Relaxed surfaces of ThNSb3 (P21/m)

Miller indices refer to the conventional cell with roughly a = 4.1 Å, b = 4.1 Å, c = 15.0 Å, beta = 92.0°. A slab's termination, or an adsorbate's site, needn't be the most stable one. Unless it was free, the lattice is the bulk crystal's, which may come from another functional.

A (101) slab (6 N, 18 Sb and 6 Th atoms), relaxed in r2SCAN+rVV10:
30
Lattice="4.0502 0 0 0 15.9397 0 0 0 27.7408" pbc="T T F"
Sb 3.038 11.188 7.626
Sb 1.013 7.546 8.417
N 3.038 14.783 9.053
Th 1.013 13.751 9.328
Sb 1.013 10.252 9.377
Sb 3.038 4.099 9.607
Sb 3.038 6.873 10.327
Th 3.038 0.552 10.566
N 1.013 15.4 10.973
Sb 1.013 3.324 11.449
Sb 3.038 12.563 12.05
N 3.038 0.348 12.886
Sb 1.013 8.932 12.893
Th 1.013 15.161 13.299
Sb 1.013 11.636 13.83
Sb 3.038 5.652 13.91
Th 3.038 2.128 14.442
Sb 3.038 8.357 14.848
N 1.013 1.001 14.855
Sb 1.013 4.726 15.691
Sb 3.038 13.964 16.292
N 3.038 1.888 16.768
Th 1.013 0.797 17.175
Sb 1.013 10.416 17.413
Sb 1.013 13.189 18.134
Th 3.038 3.537 18.413
Sb 3.038 7.036 18.363
N 1.013 2.505 18.688
Sb 3.038 9.743 19.324
Sb 1.013 6.1 20.115

A (013) slab (8 N, 24 Sb and 8 Th atoms), relaxed in r2SCAN+rVV10 with the first 18 atoms held:
40
Lattice="4.2755 0 0 -0.7524 19.4019 0 0 0 27.219" pbc="T T F"
N 3.205 4.481 11.275
Sb 0.488 14.58 11.595
Sb 3.211 8.267 11.719
Th 1.052 5.304 11.936
Th 3.224 2.306 12.125
Sb 0.312 18.744 12.343
Sb 3.035 12.431 12.467
N 1.07 3.129 12.787
Sb 3.056 16.446 13.094
Sb 0.467 8.029 14.125
N 3.205 1.944 14.433
Sb 0.488 12.044 14.753
Sb 3.211 5.731 14.876
Th 1.052 2.767 15.094
Th 2.471 19.171 15.283
Sb 0.312 16.208 15.5
Sb 3.035 9.895 15.624
N 1.07 0.592 15.944
N 3.194 7.043 8.29
Sb 3.631 10.865 8.287
Sb 1.543 17.072 8.318
Sb 1.521 12.774 8.796
Th 1.02 7.762 8.85
Th 3.201 4.83 9.008
Sb -0.574 15.203 8.981
Sb 1.1 2.192 9.194
N 1.059 5.649 9.611
Sb -0.299 18.951 9.602
Sb 0.486 10.614 10.911
Sb 3.037 13.861 16.308
Sb 3.822 5.524 17.617
N 2.464 18.826 17.608
Sb 3.176 2.881 18.025
Th 1.075 0.243 18.211
Sb -0.179 9.272 18.238
Sb 2.002 11.701 18.423
Th 2.503 16.713 18.369
Sb 1.98 7.403 18.901
Sb -0.108 13.61 18.932
N 0.329 17.432 18.929

A (012) slab (6 N, 18 Sb and 6 Th atoms), relaxed in r2SCAN+rVV10 with the first 10 atoms held:
30
Lattice="4.2755 0 0 -0.7524 17.1584 0 0 0 25.3236" pbc="T T F"
Sb 3.056 11.665 11.38
Sb 3.211 3.373 11.534
Sb 3.035 7.603 11.503
N 2.453 16.728 11.795
Th 1.052 0.5 12.293
Th 2.471 14.747 13.031
N 0.318 15.677 13.529
Sb 0.488 7.643 13.821
Sb 0.312 11.874 13.79
Sb 0.467 3.581 13.943
Sb 2.889 5.652 7.91
Sb 2.419 8.436 7.851
Sb 2.268 13.682 8.111
N 3.216 1.769 8.411
Th 1.06 2.568 8.865
Th 2.454 16.86 9.429
Sb 0.162 9.384 9.699
N 1.078 0.547 9.935
Sb 0.145 13.848 10.039
Sb 0.304 5.565 10.224
Sb 3.219 9.681 15.1
Sb 3.378 1.398 15.285
N 2.445 14.699 15.388
Sb 3.361 5.862 15.625
Th 0.316 15.544 15.894
Th 2.463 12.678 16.459
N 0.307 13.478 16.913
Sb 1.256 1.565 17.213
Sb 0.634 9.594 17.414
Sb 1.104 6.81 17.472

A (011) slab (6 N, 18 Sb and 6 Th atoms), relaxed in r2SCAN+rVV10 with the first 12 atoms held:
30
Lattice="4.2755 0 0 -0.7524 15.6588 0 0 0 27.6148" pbc="T T F"
Sb 3.211 3.434 11.722
Sb 0.312 12.225 11.98
N 2.453 15.449 12.843
Sb 0.488 8.113 12.975
Th 1.052 0.81 13.116
Sb 3.056 10.425 13.594
Sb 0.467 4.186 14.02
Th 2.471 13.802 14.499
Sb 3.035 6.498 14.639
N 0.318 14.821 14.772
Sb 3.211 2.386 15.635
Sb 0.312 11.178 15.892
Sb 1.674 4.837 7.914
Sb 0.203 9.546 8.557
N 3.181 0.867 9.098
Th 1.023 1.756 9.326
Sb 3.803 5.357 9.719
Sb 2.298 11.129 9.834
Sb 3.056 8.162 10.593
Th 2.438 14.787 10.615
N 1.052 0.09 10.872
N 2.471 14.522 16.743
Sb 0.468 6.45 17.022
Th 0.332 15.483 17
Sb 1.226 3.482 17.781
Sb -0.28 9.254 17.895
Th 2.5 12.855 18.289
N 0.342 13.744 18.517
Sb 3.32 5.065 19.058
Sb 1.849 9.774 19.701

A (100) slab (6 N, 18 Sb and 6 Th atoms), relaxed in r2SCAN+rVV10:
30
Lattice="4.0502 0 0 0 15.1446 0 0 0 26.3717" pbc="T T F"
Sb 1.013 8.104 7.48
Sb 3.038 4.332 7.821
Sb 3.038 11.917 7.794
Th 3.038 0.682 7.98
N 1.013 14.919 8.075
Sb 3.038 6.911 9.114
Sb 1.013 10.461 9.159
Sb 1.013 3.247 9.502
Th 1.013 13.843 10.123
N 3.038 15.074 10.069
N 1.013 0.029 12.141
Th 3.038 1.208 12.052
Sb 1.013 8.313 12.31
Sb 3.038 4.87 12.467
Sb 3.038 12.111 12.504
Sb 1.013 3.459 13.868
Sb 1.013 10.699 13.905
Sb 3.038 7.257 14.062
N 3.038 0.395 14.231
Th 1.013 14.361 14.32
Th 3.038 1.727 16.249
N 1.013 0.495 16.303
Sb 3.038 12.323 16.87
Sb 3.038 5.109 17.212
Sb 1.013 8.659 17.258
N 3.038 0.651 18.297
Th 1.013 14.888 18.392
Sb 1.013 3.653 18.578
Sb 1.013 11.237 18.551
Sb 3.038 7.466 18.892

A (023) slab (12 N, 36 Sb and 12 Th atoms), relaxed in r2SCAN+rVV10 with the first 24 atoms held:
60
Lattice="4.2755 0 0 -1.5049 32.6008 0 0 0 26.8552" pbc="T T F"
Sb -0.285 20.951 11.386
N 0.318 15.873 11.528
N 1.7 32.273 11.568
Sb 2.303 27.196 11.711
Th 1.052 0.652 11.962
Sb 0.312 12.121 12.204
Sb 2.282 23.172 12.278
Sb 0.488 7.919 12.698
Sb 2.458 18.97 12.772
Th 1.719 30.439 13.014
Sb 0.467 3.896 13.265
N 2.453 15.218 13.448
N -0.435 31.419 13.408
Sb 3.056 10.14 13.591
Th 0.299 16.198 13.841
Sb -0.44 27.667 14.083
Sb 3.035 6.117 14.157
Sb -0.264 23.465 14.578
Sb 3.211 1.915 14.651
Th 2.471 13.384 14.893
Sb -0.285 19.441 15.144
N 0.318 14.364 15.287
N 1.7 30.764 15.327
Sb 2.303 25.686 15.47
N 3.205 1.332 7.873
Th 1.059 2.126 8.218
Sb 1.501 28.773 8.193
Sb 1.825 13.246 8.282
Sb 1.695 23.469 8.591
Sb 1.43 9.11 8.905
Sb 2.231 20.738 9.084
Th 1.696 32.017 9.231
Sb -0.242 11.684 9.432
N 1.074 0.358 9.584
Sb 1.307 5.192 9.798
N 2.461 16.94 9.9
Sb 3.601 7.571 10.051
Sb -0.618 29.167 10.095
Th 0.308 17.732 10.2
Sb -0.565 24.689 10.273
Sb 3.433 3.369 10.759
Th 2.459 14.953 11.09
Th -0.441 31.684 15.766
Sb 0.09 10.667 16.097
Sb 2.583 21.948 16.582
Th 1.71 28.904 16.655
Sb -0.078 6.465 16.804
Sb 2.637 17.47 16.761
N -0.443 29.697 16.955
Sb 2.216 8.844 17.057
N 2.449 13.678 17.271
Sb 3.765 2.352 17.423
Th 0.323 14.62 17.624
Sb -0.213 25.898 17.771
Sb 2.093 4.926 17.95
Sb 0.324 23.168 18.265
Sb 1.698 0.79 18.574
Th 2.464 11.91 18.638
Sb 0.517 17.863 18.662
N 0.318 12.704 18.983

A (023) slab (12 N, 36 Sb and 12 Th atoms), relaxed in r2SCAN+rVV10 with the first 23 atoms held:
60
Lattice="4.2755 0 0 -1.5049 32.6008 0 0 0 28.099" pbc="T T F"
Th 1.052 0.652 11.962
Sb 0.312 12.121 12.204
Sb 2.282 23.172 12.278
Sb 0.488 7.919 12.698
Sb 2.458 18.97 12.772
Th 1.719 30.439 13.014
Sb 0.467 3.896 13.265
N 2.453 15.218 13.448
N -0.435 31.419 13.408
Sb 3.056 10.14 13.591
Th 0.299 16.198 13.841
Sb -0.44 27.667 14.083
Sb 3.035 6.117 14.157
Sb -0.264 23.465 14.578
Sb 3.211 1.915 14.651
Th 2.471 13.384 14.893
Sb -0.285 19.441 15.144
N 0.318 14.364 15.287
N 1.7 30.764 15.327
Sb 2.303 25.686 15.47
Th -0.453 31.743 15.72
Sb 0.312 10.612 15.962
Sb 2.282 21.662 16.036
N 3.208 1.104 7.867
Th 1.065 1.914 8.183
Sb 1.73 13.275 8.316
Sb 1.541 9.138 9.006
Th 1.705 31.826 9.335
Sb -0.339 11.686 9.448
N 1.074 0.232 9.619
Sb 1.356 5.071 9.722
N 2.478 16.939 9.843
Sb 3.694 7.528 10.026
Th 0.331 17.685 10.156
Sb -0.407 29.396 10.306
Sb 3.486 3.321 10.707
Sb 0.132 24.597 10.818
Th 2.474 14.944 11.093
N 0.337 15.914 11.5
Sb 2.926 27.033 11.485
N 1.701 32.336 11.567
Sb 0.349 20.769 11.779
Sb 2.632 17.364 16.605
Th 1.725 28.959 16.64
Sb 0.258 6.452 16.742
Sb 2.404 8.842 17.045
N -0.437 29.783 16.95
N 2.44 13.625 17.221
Sb 3.009 2.503 17.411
Th 0.309 14.609 17.639
Sb 1.013 24.185 18.122
Sb -1.078 26.147 18.17
Sb 2.456 5.213 18.265
Sb 0.883 1.077 18.62
Th 2.448 11.892 18.621
Sb 3.2 21.856 18.787
N 0.301 12.622 18.907
Sb 3.448 17.72 19.328
Sb 1.014 20.205 19.7
Sb 1.339 16.108 20.426

A (023) slab (18 N, 54 Sb and 18 Th atoms), relaxed in r2SCAN+rVV10 with the first 22 atoms held:
90
Lattice="4.2755 0 0 -1.5049 32.6008 0 0 0 33.7366" pbc="T T F"
Th 2.471 13.384 14.893
Sb -0.285 19.441 15.144
N 0.318 14.364 15.287
N 1.7 30.764 15.327
Sb 2.303 25.686 15.47
Th -0.453 31.743 15.72
Sb 0.312 10.612 15.962
Sb 2.282 21.662 16.036
Sb 0.488 6.41 16.457
Sb 2.458 17.46 16.531
Th 1.719 28.93 16.773
Sb 0.467 2.386 17.023
N 2.453 13.708 17.206
N -0.435 29.909 17.166
Sb 3.056 8.631 17.349
Th 0.299 14.688 17.599
Sb -0.44 26.157 17.841
Sb 3.035 4.607 17.915
Sb -0.264 21.955 18.336
Sb 3.211 0.405 18.41
Th 2.471 11.875 18.652
Sb -0.285 17.932 18.902
N 3.269 1.184 7.895
Th 1.125 1.989 8.225
Sb 1.615 13.399 8.339
Sb 1.522 9.247 8.979
Sb -0.457 11.78 9.432
Th 1.765 31.902 9.351
N 1.131 0.294 9.647
Sb 1.41 5.147 9.733
N 2.523 16.942 9.821
Sb 3.668 7.603 9.956
Th 0.376 17.679 10.107
Sb -0.341 29.483 10.299
Sb 3.526 3.379 10.715
Sb 0.717 24.87 10.727
Th 2.507 14.984 11.128
N 0.38 15.969 11.533
Sb -1.051 27.072 11.465
Sb 0.622 20.81 11.632
N 1.749 32.332 11.593
Sb 2.898 23.241 11.892
Th 1.105 0.648 12.032
Sb 0.252 12.303 12.162
Sb 0.506 7.96 12.598
Sb 2.735 19.036 12.616
Th 1.737 30.409 12.994
Sb 0.487 3.881 13.265
N -0.41 31.446 13.426
Sb 3.158 10.186 13.483
N 2.472 15.276 13.487
Th 0.331 16.203 13.894
Sb 3.12 6.134 14.069
Sb -0.48 27.761 14.145
Sb -0.309 23.502 14.564
Sb 3.24 1.911 14.656
N 0.314 12.864 19.045
N 1.682 29.272 19.097
Sb 2.33 24.158 19.183
Th -0.461 30.247 19.48
Sb 0.232 9.264 19.713
Sb 2.257 20.115 19.758
Sb 2.414 15.822 20.139
Sb 0.453 5.021 20.24
Th 1.666 27.413 20.466
Sb 0.501 0.788 20.921
N -0.475 28.368 20.896
N 2.452 12.211 20.994
Sb 2.976 7.138 21.125
Th 0.302 13.114 21.392
Sb 3.068 3.087 21.651
Sb -0.646 24.639 21.69
Th 2.49 10.346 22.28
Sb -0.714 20.489 22.372
Sb 1.832 31.387 22.393
N 0.319 11.153 22.606
Sb 1.476 22.874 22.701
N 1.621 27.617 22.822
Sb 2.055 16.476 22.877
Th -0.508 28.588 23.242
Sb 1.855 5.501 23.678
Sb -0.277 7.471 23.79
Sb 1.488 19.143 23.799
Sb 1.875 1.146 24.022
Sb -0.08 15.132 24.184
Th 1.622 25.915 24.269
Sb 4.016 3.094 24.358
N -0.526 26.636 24.537
Sb 2.766 31.51 25.247
Sb 0.641 29.812 26.141
